Relaxed point defects in Pb8CdB6O18 (R-3)

Each is one defect in a periodic cell, named by the atoms that it adds and removes. Nearby atoms may have rearranged, and its site needn't be the most stable one. Unless it was free, the lattice is the bulk crystal's, which may come from another functional.

One O vacancy (B12Cd2O35Pb16, charge +2), loosely relaxed in r2SCAN:
65
Lattice="-4.8315 -8.3685 0 -9.6631 0 0 0 -5.579 -12.5863" pbc="T T T"
O -6.52 -12.632 -11.231
Pb -3.61 -10.668 -11.024
Pb -7.623 -7.951 -11.028
O -10.638 -7.021 -11.043
Pb -3.237 -6.418 -11.035
O -8.133 -5.569 -10.989
O -11.487 -12.054 -10.89
O -9.723 -9.206 -10.749
B -10.781 -8.353 -10.715
B -6.888 -5.041 -10.677
B -6.562 -11.524 -10.625
O -2.415 -8.758 -10.332
O -5.905 -5.852 -10.156
O -6.549 -10.358 -10.136
Pb -9.593 -11.3 -9.734
Pb -9.643 -5.688 -8.894
O -13.521 -11.221 -8.846
O -8.005 -7.684 -8.782
O -3.038 -6.231 -8.784
B -12.39 -11.756 -8.25
B -8.927 -8.509 -8.155
B -3.096 -4.993 -8.152
O -1.996 -4.172 -8.183
O -11.277 -10.914 -8.067
Pb -5.878 -6.267 -7.873
O -8.61 -9.816 -7.833
Pb -12.261 -8.71 -7.838
O -10.152 -7.957 -7.849
O -7.548 -4.692 -7.838
O -4.276 -4.593 -7.561
Pb -6.413 -10.453 -7.533
Cd -4.878 -2.79 -6.275
O -2.736 -2.992 -5.33
O -12.636 -9.643 -5.002
O -10.243 -9.558 -4.783
Pb -2.579 -5.391 -4.787
O -5.864 -4.121 -4.752
O -6.769 -9.199 -4.692
Pb -8.591 -7.82 -4.691
O -4.719 -6.238 -4.729
Pb -8.183 -3.543 -4.679
B -1.906 -2.214 -4.552
B -11.488 -9.016 -4.539
B -5.824 -5.464 -4.435
O -11.608 -7.819 -3.84
O -6.93 -6.037 -3.82
O -0.932 -2.779 -3.746
Pb -4.753 -8.379 -3.597
O -2.98 -4.941 -2.601
Pb -4.912 -2.745 -2.637
O -8.686 -8.34 -2.48
O -7.593 -3.238 -2.508
B -3.934 -5.634 -1.855
B -7.592 -8.862 -1.806
B -7.748 -2.112 -1.712
Pb -11.044 -7.537 -1.635
Pb -7.236 -5.78 -1.593
Pb -10.765 -3.314 -1.567
O -6.52 -8.035 -1.515
O -5.122 -4.995 -1.549
O -3.677 -6.909 -1.4
O -2.777 -1.81 -1.389
O -6.601 -1.395 -1.402
O -8.974 -1.756 -1.208
Cd -4.853 -8.312 -0.051

One O vacancy (B12Cd2O35Pb16, charge +1, atomic moments summing to 0.5 μB), loosely relaxed in r2SCAN:
65
Lattice="-4.8315 -8.3685 0 -9.6631 0 0 0 -5.579 -12.5863" pbc="T T T"
O -6.838 -12.804 -11.347
O -10.707 -7.039 -11.192
O -8.003 -5.781 -11.145
Pb -3.85 -10.689 -11.02
Pb -7.445 -8.073 -11.04
Pb -3.309 -6.582 -11.019
O -11.697 -12.045 -10.891
O -9.54 -9.095 -10.82
B -6.486 -11.737 -10.721
B -10.673 -8.333 -10.723
B -6.91 -5.051 -10.717
O -11.846 -8.824 -10.148
O -5.848 -5.694 -10.112
O -6.704 -10.657 -10.049
Pb -9.665 -11.293 -9.793
Pb -9.661 -5.702 -8.946
O -7.811 -7.742 -8.809
O -2.957 -6.247 -8.773
O -13.557 -11.059 -8.717
B -12.443 -11.694 -8.206
B -8.784 -8.507 -8.177
B -3 -5.038 -8.095
O -11.276 -10.944 -8.007
O -8.57 -9.834 -7.87
Pb -12.109 -8.674 -7.862
Pb -5.89 -6.151 -7.872
O -7.65 -4.663 -7.878
O -9.967 -7.87 -7.846
O -1.815 -4.381 -7.826
O -4.206 -4.502 -7.699
Pb -6.33 -10.532 -7.631
Cd -9.68 -11.135 -6.295
O -2.881 -3.005 -5.134
O -12.667 -9.681 -4.824
O -10.271 -9.491 -4.841
O -4.658 -6.122 -4.751
O -5.93 -4.08 -4.812
O -6.854 -9.17 -4.741
Pb -8.65 -7.767 -4.712
Pb -2.517 -5.335 -4.736
Pb -8.234 -3.55 -4.662
B -11.512 -9.005 -4.484
B -5.805 -5.411 -4.467
B -1.984 -2.171 -4.514
O -11.61 -7.801 -3.792
O -6.869 -6.036 -3.832
O -0.956 -2.675 -3.73
Pb -4.823 -8.338 -3.596
Pb -4.869 -2.75 -2.671
O -8.724 -8.276 -2.488
O -2.967 -4.903 -2.534
O -7.699 -3.324 -2.468
B -7.625 -8.829 -1.846
B -3.938 -5.597 -1.818
B -7.787 -2.128 -1.767
O -6.515 -8.049 -1.594
Pb -11.092 -7.57 -1.578
Pb -7.245 -5.767 -1.597
O -5.124 -4.944 -1.515
Pb -10.752 -3.245 -1.535
O -6.605 -1.453 -1.495
O -3.722 -6.888 -1.393
O -2.842 -1.782 -1.441
O -8.995 -1.649 -1.331
Cd -4.898 -8.284 -0.017

One Cd vacancy (B12CdO36Pb16, charge -2), loosely relaxed in r2SCAN:
65
Lattice="-4.8315 -8.3685 0 -9.6631 0 0 0 -5.579 -12.5863" pbc="T T T"
Pb -3.81 -10.781 -11.09
O -9.511 -9.018 -11.051
Pb -7.44 -8.062 -11.099
Pb -3.294 -6.267 -11.092
O -7.91 -12.365 -11.037
O -5.534 -12.314 -11.017
O -11.6 -12.088 -11.021
O -10.776 -7.004 -10.996
O -7.91 -5.807 -11.027
B -6.717 -11.723 -10.714
B -10.669 -8.326 -10.707
B -6.809 -5.076 -10.714
O -6.798 -10.475 -10.109
O -11.688 -9.043 -10.09
O -5.693 -5.644 -10.111
Pb -9.68 -11.141 -9.85
Pb -9.672 -5.59 -9.288
O -13.53 -11.149 -8.826
O -7.747 -7.811 -8.833
O -2.934 -6.126 -8.835
B -8.752 -8.491 -8.157
B -3 -4.916 -8.157
B -12.449 -11.693 -8.144
Pb -6.259 -10.357 -7.894
Pb -12.079 -8.607 -7.882
O -9.957 -7.874 -7.927
Pb -5.852 -6.143 -7.894
O -7.555 -4.681 -7.939
O -1.853 -4.195 -7.929
O -11.463 -10.852 -7.672
O -8.521 -9.78 -7.72
O -4.228 -4.469 -7.712
Cd -9.667 -11.156 -6.296
O -10.274 -9.469 -4.889
O -5.982 -4.162 -4.875
O -3.038 -3.09 -4.922
O -12.647 -9.75 -4.662
O -6.951 -9.259 -4.653
Pb -8.653 -7.793 -4.698
O -4.538 -6.061 -4.667
Pb -2.417 -5.333 -4.71
Pb -8.241 -3.589 -4.697
B -11.502 -9.026 -4.437
B -5.745 -5.449 -4.436
B -2.054 -2.248 -4.448
O -11.57 -7.819 -3.754
O -6.746 -6.13 -3.755
O -0.973 -2.788 -3.763
Pb -4.831 -8.346 -3.311
Pb -4.822 -2.797 -2.743
O -8.812 -8.3 -2.482
O -2.803 -4.902 -2.501
O -7.707 -3.468 -2.481
B -7.695 -8.865 -1.879
B -3.828 -5.613 -1.886
B -7.783 -2.218 -1.879
O -6.592 -8.138 -1.568
O -3.731 -6.935 -1.599
O -2.905 -1.853 -1.568
O -8.967 -1.625 -1.582
O -6.588 -1.581 -1.555
Pb -11.209 -7.676 -1.491
Pb -7.054 -5.877 -1.488
O -4.983 -4.915 -1.542
Pb -10.693 -3.163 -1.499

One Cd vacancy (B12CdO36Pb16, charge -1, atomic moments summing to 0.9 μB), loosely relaxed in r2SCAN:
65
Lattice="-4.8315 -8.3685 0 -9.6631 0 0 0 -5.579 -12.5863" pbc="T T T"
O -7.871 -12.585 -10.97
Pb -3.883 -10.646 -11.019
O -9.404 -8.866 -10.968
Pb -7.297 -8.127 -11.049
Pb -3.432 -6.427 -11.029
O -5.484 -12.331 -10.937
O -11.825 -12.083 -10.946
O -10.834 -6.942 -10.872
O -7.971 -5.906 -10.915
B -6.747 -11.853 -10.66
B -10.601 -8.279 -10.627
B -6.92 -5.055 -10.643
O -6.903 -10.604 -10.078
O -5.759 -5.556 -10.076
O -11.582 -9.064 -10.04
Pb -9.699 -11.163 -9.851
Pb -9.687 -5.586 -9.369
O -13.632 -10.897 -8.722
O -7.441 -7.945 -8.746
O -3.201 -6.369 -8.716
B -12.589 -11.636 -8.184
B -8.623 -8.437 -8.222
B -3.05 -5.089 -8.208
O -9.74 -7.626 -8.077
O -7.852 -4.649 -8.079
O -1.795 -4.509 -8.084
O -8.703 -9.758 -7.851
O -11.447 -11.005 -7.76
Pb -6.397 -10.534 -7.85
Pb -11.868 -8.637 -7.815
Pb -5.942 -6.016 -7.843
O -4.163 -4.375 -7.832
Cd -4.831 -2.797 -6.278
O -2.88 -3.095 -5.172
O -10.29 -9.346 -5.089
O -6.03 -4.198 -4.991
O -12.613 -9.795 -4.687
O -7.012 -9.225 -4.665
O -4.455 -5.986 -4.747
Pb -2.328 -5.322 -4.692
Pb -8.271 -3.607 -4.666
Pb -8.663 -7.724 -4.644
B -11.495 -9.027 -4.488
B -5.681 -5.431 -4.476
B -2.039 -2.214 -4.517
O -11.568 -7.874 -3.72
O -6.601 -6.13 -3.704
O -1.003 -2.724 -3.748
Pb -4.828 -8.311 -3.345
Pb -4.788 -2.758 -2.703
O -8.843 -8.268 -2.456
O -2.759 -4.834 -2.522
O -7.733 -3.508 -2.464
B -7.724 -8.847 -1.863
B -3.787 -5.523 -1.891
B -7.752 -2.248 -1.875
O -3.764 -6.86 -1.661
O -6.579 -8.163 -1.617
O -8.903 -1.572 -1.623
Pb -11.255 -7.736 -1.477
Pb -6.947 -5.861 -1.468
O -4.894 -4.777 -1.47
Pb -10.692 -3.072 -1.493
O -2.979 -1.823 -1.493
O -6.531 -1.677 -1.507

One B vacancy (B11Cd2O36Pb16, charge -3), loosely relaxed in r2SCAN:
65
Lattice="-4.8315 -8.3685 0 -9.6631 0 0 0 -5.579 -12.5863" pbc="T T T"
Cd -14.375 -13.881 -12.54
Pb -3.136 -6.327 -12.363
O -1.206 -6.961 -11.26
O -7.823 -12.178 -11.217
O -11.796 -11.965 -11.101
O -5.429 -12.23 -11.045
Pb -3.835 -10.478 -10.985
O -9.408 -8.841 -10.985
Pb -7.286 -8.09 -11.004
O -7.928 -5.81 -11.047
B -6.656 -11.639 -10.785
B -10.635 -8.238 -10.783
B -6.919 -4.927 -10.729
O -6.655 -10.434 -10.059
O -11.619 -8.939 -10.113
O -5.807 -5.366 -10.042
Pb -9.62 -11.245 -9.892
Pb -9.851 -5.54 -9.011
O -13.54 -10.975 -8.737
O -7.592 -7.824 -8.738
O -2.711 -6.169 -8.368
B -8.676 -8.469 -8.153
B -12.485 -11.638 -8.12
O -9.859 -7.795 -7.958
B -2.895 -4.883 -7.987
Pb -11.995 -8.579 -7.877
Pb -5.878 -5.964 -7.869
O -7.761 -4.628 -7.873
O -11.361 -10.943 -7.766
Pb -6.237 -10.235 -7.836
O -8.539 -9.782 -7.758
O -4.149 -4.328 -7.795
O -1.755 -4.092 -7.791
Cd -4.831 -2.764 -6.229
O -6.018 -4.337 -5.018
O -12.74 -9.847 -4.905
O -10.368 -9.411 -4.946
O -3.042 -3.24 -4.902
Pb -8.706 -7.702 -4.787
O -4.483 -6.172 -4.752
Pb -2.385 -5.512 -4.735
Pb -8.229 -3.659 -4.668
O -7.134 -9.345 -4.554
B -11.642 -9.104 -4.517
B -5.708 -5.583 -4.521
B -2.15 -2.33 -4.379
O -6.648 -6.33 -3.835
O -11.854 -7.993 -3.723
O -1.04 -2.78 -3.674
Pb -5.062 -8.471 -3.329
O -9.082 -7.348 -2.692
O -7.585 -3.354 -2.564
O -2.693 -5.182 -2.512
Pb -4.721 -2.88 -2.517
B -3.836 -5.719 -1.891
B -7.687 -2.221 -1.777
Pb -11.072 -7.655 -1.597
O -3.8 -7.043 -1.557
Pb -7.405 -6.123 -1.621
O -4.935 -4.955 -1.625
Pb -10.688 -3.544 -1.526
O -8.907 -1.703 -1.408
O -6.494 -1.656 -1.325
O -6.54 -8.173 -1.229
O -2.934 -2.609 -1.035

One B vacancy (B11Cd2O36Pb16, charge -2, atomic moments summing to 0.9 μB), loosely relaxed in r2SCAN:
65
Lattice="-4.8315 -8.3685 0 -9.6631 0 0 0 -5.579 -12.5863" pbc="T T T"
Pb -3.165 -6.31 -12.496
Cd -9.561 -5.558 -12.497
O -1.244 -7.022 -11.354
O -7.824 -12.108 -11.345
O -11.714 -11.991 -11.181
O -5.436 -12.232 -11.068
O -7.881 -5.814 -11.055
Pb -3.782 -10.519 -10.995
O -9.402 -8.854 -10.992
Pb -7.292 -8.119 -10.985
B -6.659 -11.631 -10.828
B -10.64 -8.259 -10.814
B -6.863 -4.941 -10.749
O -6.675 -10.46 -10.05
O -11.595 -8.964 -10.101
O -5.771 -5.358 -10.02
Pb -9.59 -11.246 -9.933
Pb -9.825 -5.533 -8.987
O -13.522 -11.054 -8.778
O -7.6 -7.833 -8.743
O -2.661 -6.169 -8.401
B -12.471 -11.671 -8.107
B -8.661 -8.476 -8.11
B -2.858 -4.901 -7.969
Pb -11.989 -8.557 -7.906
O -9.827 -7.787 -7.858
Pb -5.861 -6.002 -7.876
O -11.366 -10.952 -7.751
Pb -6.206 -10.264 -7.847
O -7.743 -4.655 -7.811
O -1.72 -4.106 -7.753
O -8.509 -9.785 -7.717
O -4.114 -4.374 -7.733
Cd -4.84 -2.775 -6.253
O -6.022 -4.293 -4.94
O -12.749 -9.802 -4.817
O -10.353 -9.513 -4.839
Pb -2.495 -5.484 -4.833
O -3.139 -3.183 -4.771
Pb -8.817 -7.72 -4.681
O -4.579 -6.198 -4.721
Pb -8.236 -3.63 -4.647
O -7.175 -9.29 -4.548
B -11.623 -9.09 -4.508
B -5.786 -5.576 -4.495
B -2.193 -2.28 -4.346
O -11.743 -7.863 -3.855
O -6.77 -6.3 -3.837
O -1.046 -2.699 -3.696
Pb -5.192 -8.484 -3.347
O -2.67 -5.217 -2.562
Pb -4.779 -2.918 -2.597
O -7.59 -3.331 -2.501
O -9.019 -7.626 -2.411
B -3.769 -5.746 -1.899
B -7.751 -2.151 -1.801
Pb -11.125 -7.629 -1.717
O -4.935 -5.076 -1.704
Pb -7.289 -6.032 -1.517
Pb -10.68 -3.507 -1.543
O -13.305 -7.036 -1.406
O -8.979 -1.68 -1.424
O -6.577 -1.476 -1.445
O -6.481 -8.102 -1.278
O -2.933 -2.559 -1.19

One Pb vacancy (B12Cd2O36Pb15, charge -2), loosely relaxed in r2SCAN:
65
Lattice="-4.8315 -8.3685 0 -9.6631 0 0 0 -5.579 -12.5863" pbc="T T T"
O -7.947 -5.987 -11.175
O -7.844 -12.744 -11.102
O -5.452 -12.471 -11.101
Pb -3.81 -10.792 -11.063
O -10.752 -7.032 -11.112
Pb -3.397 -6.653 -11.075
O -9.334 -8.973 -11.025
Pb -7.214 -8.178 -11.012
O -11.739 -12.207 -10.942
B -6.716 -12.023 -10.784
B -10.537 -8.355 -10.781
B -6.904 -5.198 -10.735
O -6.858 -10.806 -10.125
O -11.551 -9.062 -10.145
O -5.825 -5.793 -10.107
Pb -9.598 -11.25 -9.886
Pb -9.672 -5.698 -9.017
O -13.555 -11.2 -8.771
O -7.665 -7.869 -8.757
O -2.881 -6.298 -8.638
B -12.443 -11.776 -8.162
B -8.71 -8.562 -8.173
B -2.946 -5.037 -8.1
Pb -6.282 -10.509 -7.913
O -8.586 -9.909 -7.916
Pb -11.993 -8.716 -7.902
O -9.875 -7.892 -7.856
O -7.626 -4.761 -7.889
O -4.167 -4.433 -7.852
O -11.36 -10.995 -7.837
Pb -5.801 -6.126 -7.845
O -1.763 -4.366 -7.815
Cd -9.662 -11.118 -6.286
O -10.307 -9.333 -4.962
O -7.099 -9.084 -5.005
O -2.993 -3.014 -5.02
O -4.54 -5.95 -4.864
O -5.991 -4.044 -4.909
O -12.679 -9.676 -4.849
B -6.873 -10.428 -4.717
Pb -8.73 -7.621 -4.742
Pb -2.446 -5.227 -4.575
Pb -8.302 -3.523 -4.636
B -11.542 -8.979 -4.477
B -5.719 -5.331 -4.516
O -0.843 -2.391 -4.165
O -6.695 -6.021 -3.798
O -11.692 -7.876 -3.651
Pb -4.885 -8.547 -3.606
O -8.756 -8.085 -2.534
O -2.996 -4.86 -2.454
O -7.575 -3.266 -2.526
Pb -4.69 -2.707 -2.483
B -7.693 -2.068 -1.84
B -7.813 -8.656 -1.671
B -3.918 -5.539 -1.691
O -8.857 -1.385 -1.714
Pb -7.167 -5.674 -1.643
O -6.607 -8.003 -1.496
Pb -11.136 -7.645 -1.475
O -5.084 -4.833 -1.35
O -6.505 -1.561 -1.296
O -3.705 -6.792 -1.2
O -3.311 -1.424 -0.99
Cd -0.06 -0.127 -0.087

One Pb vacancy (B12Cd2O36Pb15, charge -1, atomic moments summing to 0.9 μB), relaxed in r2SCAN:
65
Lattice="-4.8315 -8.3685 0 -9.6631 0 0 0 -5.579 -12.5863" pbc="T T T"
O -7.946 -5.98 -11.2
O -7.871 -12.725 -11.133
O -5.475 -12.451 -11.125
O -10.774 -7.068 -11.116
Pb -3.42 -6.643 -11.107
O -11.752 -12.184 -11.034
Pb -3.819 -10.745 -11.01
O -9.393 -9.036 -11.016
Pb -7.293 -8.214 -11.022
B -6.738 -12.012 -10.796
B -10.584 -8.39 -10.773
B -6.911 -5.172 -10.78
O -6.894 -10.807 -10.117
O -11.601 -9.086 -10.123
O -5.827 -5.728 -10.124
Pb -9.603 -11.284 -9.898
Pb -9.657 -5.719 -9.044
O -13.542 -11.201 -8.76
O -7.728 -7.858 -8.81
O -2.959 -6.333 -8.68
B -8.746 -8.56 -8.181
B -12.459 -11.782 -8.101
B -2.975 -5.082 -8.118
Pb -6.308 -10.56 -7.89
O -8.59 -9.894 -7.886
Pb -12.047 -8.7 -7.904
O -9.911 -7.898 -7.85
Pb -5.831 -6.178 -7.896
O -7.636 -4.775 -7.875
O -1.778 -4.415 -7.901
O -4.176 -4.482 -7.772
O -11.419 -10.995 -7.67
Cd -9.615 -11.126 -6.269
O -2.798 -2.959 -5.169
O -10.26 -9.45 -4.794
O -5.629 -4.202 -4.766
Pb -8.705 -7.61 -4.711
Pb -2.682 -5.398 -4.744
Pb -8.129 -3.389 -4.67
B -1.892 -2.077 -4.666
O -12.649 -9.45 -4.605
O -6.986 -9.07 -4.615
O -4.791 -6.426 -4.61
B -11.428 -8.836 -4.405
B -5.811 -5.5 -4.387
O -0.649 -2.429 -4.19
O -11.38 -7.575 -3.822
O -6.992 -5.894 -3.787
Pb -4.951 -8.583 -3.428
O -2.991 -4.951 -2.602
Pb -4.692 -2.693 -2.555
O -8.765 -7.923 -2.466
O -7.487 -3.228 -2.518
B -3.951 -5.624 -1.873
B -7.664 -2 -1.884
B -7.805 -8.582 -1.696
O -6.545 -7.976 -1.586
Pb -7.216 -5.62 -1.552
O -8.902 -1.481 -1.639
Pb -11.104 -7.431 -1.527
O -3.79 -6.943 -1.516
O -5.07 -4.898 -1.469
O -6.495 -1.342 -1.524
O -3.284 -1.348 -1.026
Cd -0.068 -0.112 -0.059

One interstitial O atom (B12Cd2O37Pb16, charge -2), relaxed in r2SCAN:
67
Lattice="-4.8315 -8.3685 0 -9.6631 0 0 0 -5.579 -12.5863" pbc="T T T"
Cd -4.829 -13.919 -12.532
O -7.744 -5.836 -11.361
O -5.573 -12.191 -11.289
O -10.812 -7.052 -11.258
O -9.316 -8.946 -11.17
O -7.96 -12.513 -11.122
O -11.576 -12.034 -11.039
Pb -3.494 -6.435 -10.972
Pb -3.891 -10.404 -10.858
Pb -7.108 -8.136 -10.937
B -6.801 -11.819 -10.819
B -10.498 -8.315 -10.826
B -6.78 -5.014 -10.82
O -6.915 -10.659 -10.054
O -5.762 -5.631 -10.07
O -11.401 -9.036 -10.046
Pb -9.666 -11.076 -9.876
O -4.654 -8.711 -9.305
Pb -9.664 -5.596 -8.937
O -13.591 -11.462 -8.817
O -7.748 -7.707 -8.828
O -2.871 -6.167 -8.822
B -12.493 -11.866 -8.061
B -2.9 -4.978 -8.072
Pb -6.078 -10.245 -7.992
Pb -12.334 -8.566 -7.995
B -8.731 -8.342 -8.041
Pb -5.784 -6.266 -7.917
O -11.549 -10.956 -7.677
O -8.514 -9.644 -7.668
O -7.623 -4.832 -7.69
O -4.124 -4.506 -7.653
O -1.712 -4.378 -7.745
O -9.828 -7.622 -7.646
Cd -9.677 -11.116 -6.386
O -10.294 -9.542 -4.79
Pb -8.694 -7.83 -4.752
Pb -2.473 -5.284 -4.759
O -5.924 -4.091 -4.783
O -3.144 -3.035 -4.818
O -12.688 -9.684 -4.701
O -6.911 -9.259 -4.677
O -4.599 -6.087 -4.709
Pb -8.208 -3.551 -4.747
B -2.071 -2.25 -4.454
B -11.517 -9.003 -4.448
B -5.776 -5.421 -4.444
O -11.572 -7.765 -3.826
O -6.819 -6.097 -3.83
O -0.972 -2.838 -3.842
Pb -4.844 -8.331 -3.559
Pb -4.83 -2.783 -2.761
O -8.728 -8.273 -2.463
O -2.852 -4.994 -2.482
O -7.812 -3.382 -2.481
B -7.623 -8.86 -1.868
B -3.9 -5.672 -1.878
B -7.846 -2.132 -1.879
O -3.765 -7.006 -1.554
Pb -7.186 -5.825 -1.552
O -5.081 -5.006 -1.628
Pb -10.689 -3.271 -1.572
O -2.793 -1.849 -1.627
O -6.666 -1.469 -1.624
O -6.54 -8.083 -1.516
Pb -11.153 -7.589 -1.547
O -9.059 -1.57 -1.542

One interstitial O atom (B12Cd2O37Pb16, charge -1, atomic moments summing to 0.9 μB), loosely relaxed in r2SCAN:
67
Lattice="-4.8315 -8.3685 0 -9.6631 0 0 0 -5.579 -12.5863" pbc="T T T"
Cd -4.843 -13.917 -12.557
O -5.515 -12.191 -11.224
O -10.78 -7.012 -11.17
O -7.872 -5.821 -11.227
O -7.903 -12.546 -11.147
O -9.319 -8.936 -11.107
O -11.676 -12.009 -10.98
Pb -7.128 -8.11 -10.955
Pb -3.461 -6.459 -10.987
B -6.776 -11.827 -10.817
Pb -3.842 -10.522 -10.782
B -10.503 -8.305 -10.796
B -6.862 -5.005 -10.78
O -6.948 -10.658 -10.083
O -11.46 -9.043 -10.096
O -5.784 -5.6 -10.123
Pb -9.595 -11.085 -9.879
O -4.681 -8.774 -9.493
Pb -9.622 -5.607 -8.961
O -7.736 -7.743 -8.774
O -2.893 -6.17 -8.799
O -13.593 -11.471 -8.744
B -8.754 -8.427 -8.105
B -2.927 -4.949 -8.119
B -12.453 -11.86 -8.038
Pb -6.179 -10.302 -7.975
Pb -12.16 -8.584 -7.965
Pb -5.753 -6.216 -7.939
O -8.548 -9.745 -7.761
O -9.915 -7.758 -7.79
O -1.745 -4.306 -7.843
O -11.509 -10.936 -7.686
O -7.555 -4.826 -7.691
O -4.152 -4.46 -7.719
Cd -9.675 -11.133 -6.346
O -10.292 -9.511 -4.811
O -4.609 -6.095 -4.758
O -5.932 -4.094 -4.77
O -3.124 -3.033 -4.831
O -12.687 -9.657 -4.724
O -6.891 -9.253 -4.712
Pb -8.664 -7.824 -4.726
Pb -2.484 -5.291 -4.747
Pb -8.214 -3.531 -4.732
B -11.513 -8.983 -4.456
B -5.777 -5.426 -4.45
B -2.06 -2.242 -4.463
O -11.574 -7.75 -3.817
O -6.803 -6.109 -3.812
O -0.964 -2.813 -3.829
Pb -4.846 -8.315 -3.57
Pb -4.838 -2.77 -2.746
O -8.726 -8.283 -2.479
O -2.867 -4.982 -2.493
O -7.787 -3.357 -2.482
B -7.626 -8.852 -1.852
B -3.898 -5.658 -1.852
B -7.84 -2.118 -1.858
Pb -11.135 -7.578 -1.572
Pb -7.186 -5.802 -1.556
O -5.066 -4.981 -1.565
Pb -10.689 -3.27 -1.582
O -2.796 -1.838 -1.587
O -6.663 -1.451 -1.584
O -6.552 -8.066 -1.497
O -3.75 -6.988 -1.525
O -9.061 -1.574 -1.524

One interstitial Cd atom (B12Cd3O36Pb16, charge +2), loosely relaxed in r2SCAN:
67
Lattice="-4.8315 -8.3685 0 -9.6631 0 0 0 -5.579 -12.5863" pbc="T T T"
O -5.413 -12.29 -11.186
O -10.78 -6.951 -11.164
O -7.861 -5.906 -11.218
O -7.801 -12.525 -11.03
O -11.72 -12.089 -11.007
O -9.353 -8.879 -11.009
Pb -3.769 -10.662 -10.928
Pb -7.266 -8.13 -10.933
Pb -3.351 -6.351 -10.928
B -6.637 -11.82 -10.766
B -10.562 -8.245 -10.755
B -6.851 -5.085 -10.77
O -6.72 -10.609 -10.098
O -11.556 -8.954 -10.097
O -5.764 -5.625 -10.103
Pb -9.635 -11.147 -9.901
Pb -9.629 -5.59 -8.95
O -13.567 -11.203 -8.769
O -7.664 -7.761 -8.772
O -2.823 -6.193 -8.768
B -12.445 -11.727 -8.123
B -8.692 -8.461 -8.138
B -2.92 -4.956 -8.129
Pb -6.242 -10.421 -7.866
O -8.54 -9.799 -7.87
Pb -11.955 -8.608 -7.858
Pb -5.839 -6.111 -7.863
O -11.381 -10.913 -7.835
O -9.836 -7.776 -7.785
O -7.627 -4.695 -7.78
O -4.155 -4.431 -7.85
O -1.753 -4.307 -7.785
Cd -9.637 -11.17 -6.447
O -10.287 -9.528 -4.923
O -5.922 -4.186 -4.896
O -3.047 -3.075 -4.933
O -6.911 -9.25 -4.756
O -4.516 -6.132 -4.777
O -12.672 -9.787 -4.721
Pb -8.639 -7.796 -4.679
Pb -2.393 -5.391 -4.705
Pb -8.253 -3.631 -4.676
B -11.528 -9.073 -4.479
B -5.698 -5.499 -4.487
B -2.033 -2.228 -4.493
O -11.597 -7.884 -3.767
O -6.675 -6.164 -3.762
O -0.976 -2.745 -3.763
Pb -4.828 -8.381 -3.577
Pb -4.781 -2.816 -3.254
O -8.796 -8.449 -2.461
O -2.881 -4.911 -2.492
O -7.68 -3.471 -2.439
B -7.723 -8.971 -1.761
B -3.862 -5.572 -1.777
B -7.72 -2.261 -1.771
Pb -10.698 -3.271 -1.552
O -6.597 -8.245 -1.498
Pb -11.143 -7.703 -1.547
O -3.803 -6.914 -1.52
Pb -7.084 -5.84 -1.536
O -8.904 -1.626 -1.503
O -6.502 -1.673 -1.369
O -4.969 -4.82 -1.32
O -2.979 -1.945 -1.324
Cd -4.823 -2.8 -0.25
Cd -9.645 -0.014 -0.023

One interstitial Cd atom (B12Cd3O36Pb16, charge +1, atomic moments summing to 0.7 μB), loosely relaxed in r2SCAN:
67
Lattice="-4.8315 -8.3685 0 -9.6631 0 0 0 -5.579 -12.5863" pbc="T T T"
O -7.877 -5.861 -11.173
O -5.464 -12.33 -11.139
O -9.488 -9.009 -11.073
O -10.737 -6.971 -11.102
O -7.853 -12.328 -11.038
O -11.572 -12.134 -11.021
Pb -7.366 -8.157 -10.968
Pb -3.319 -6.23 -10.978
Pb -3.729 -10.739 -10.942
B -6.794 -5.122 -10.76
B -6.639 -11.733 -10.745
B -10.629 -8.295 -10.749
O -6.614 -10.52 -10.074
O -11.657 -8.94 -10.076
O -5.739 -5.736 -10.1
Pb -9.656 -11.138 -9.867
Pb -9.632 -5.619 -8.971
O -7.763 -7.727 -8.776
O -2.812 -6.155 -8.777
O -13.558 -11.242 -8.743
B -12.44 -11.74 -8.08
B -8.733 -8.461 -8.099
B -2.927 -4.943 -8.103
Pb -12.038 -8.597 -7.852
Pb -5.823 -6.167 -7.865
Pb -6.21 -10.401 -7.839
O -8.498 -9.772 -7.772
O -9.914 -7.825 -7.772
O -7.568 -4.722 -7.799
O -4.173 -4.476 -7.765
O -1.773 -4.26 -7.785
O -11.432 -10.885 -7.717
Cd -9.636 -11.169 -6.406
O -10.277 -9.538 -4.874
O -5.912 -4.191 -4.864
O -3.051 -3.073 -4.903
O -4.536 -6.156 -4.764
O -12.669 -9.73 -4.724
O -6.873 -9.271 -4.713
Pb -8.617 -7.814 -4.713
Pb -2.41 -5.39 -4.736
Pb -8.233 -3.589 -4.727
B -11.509 -9.039 -4.472
B -5.718 -5.511 -4.481
B -2.009 -2.259 -4.483
O -11.569 -7.828 -3.798
O -6.713 -6.188 -3.793
O -0.93 -2.812 -3.814
Pb -4.814 -8.364 -3.57
Pb -4.788 -2.828 -3.165
O -8.74 -8.379 -2.484
O -2.866 -4.97 -2.516
O -7.719 -3.437 -2.494
B -7.658 -8.933 -1.816
B -3.863 -5.636 -1.822
B -7.754 -2.223 -1.827
Pb -11.102 -7.669 -1.564
Pb -7.134 -5.829 -1.56
Pb -10.665 -3.323 -1.578
O -6.575 -8.168 -1.466
O -3.748 -6.967 -1.505
O -2.867 -1.926 -1.502
O -8.955 -1.646 -1.485
O -6.548 -1.598 -1.504
O -5.005 -4.915 -1.449
Cd -4.776 -2.815 -0.175
Cd -9.644 -0.021 -0.002
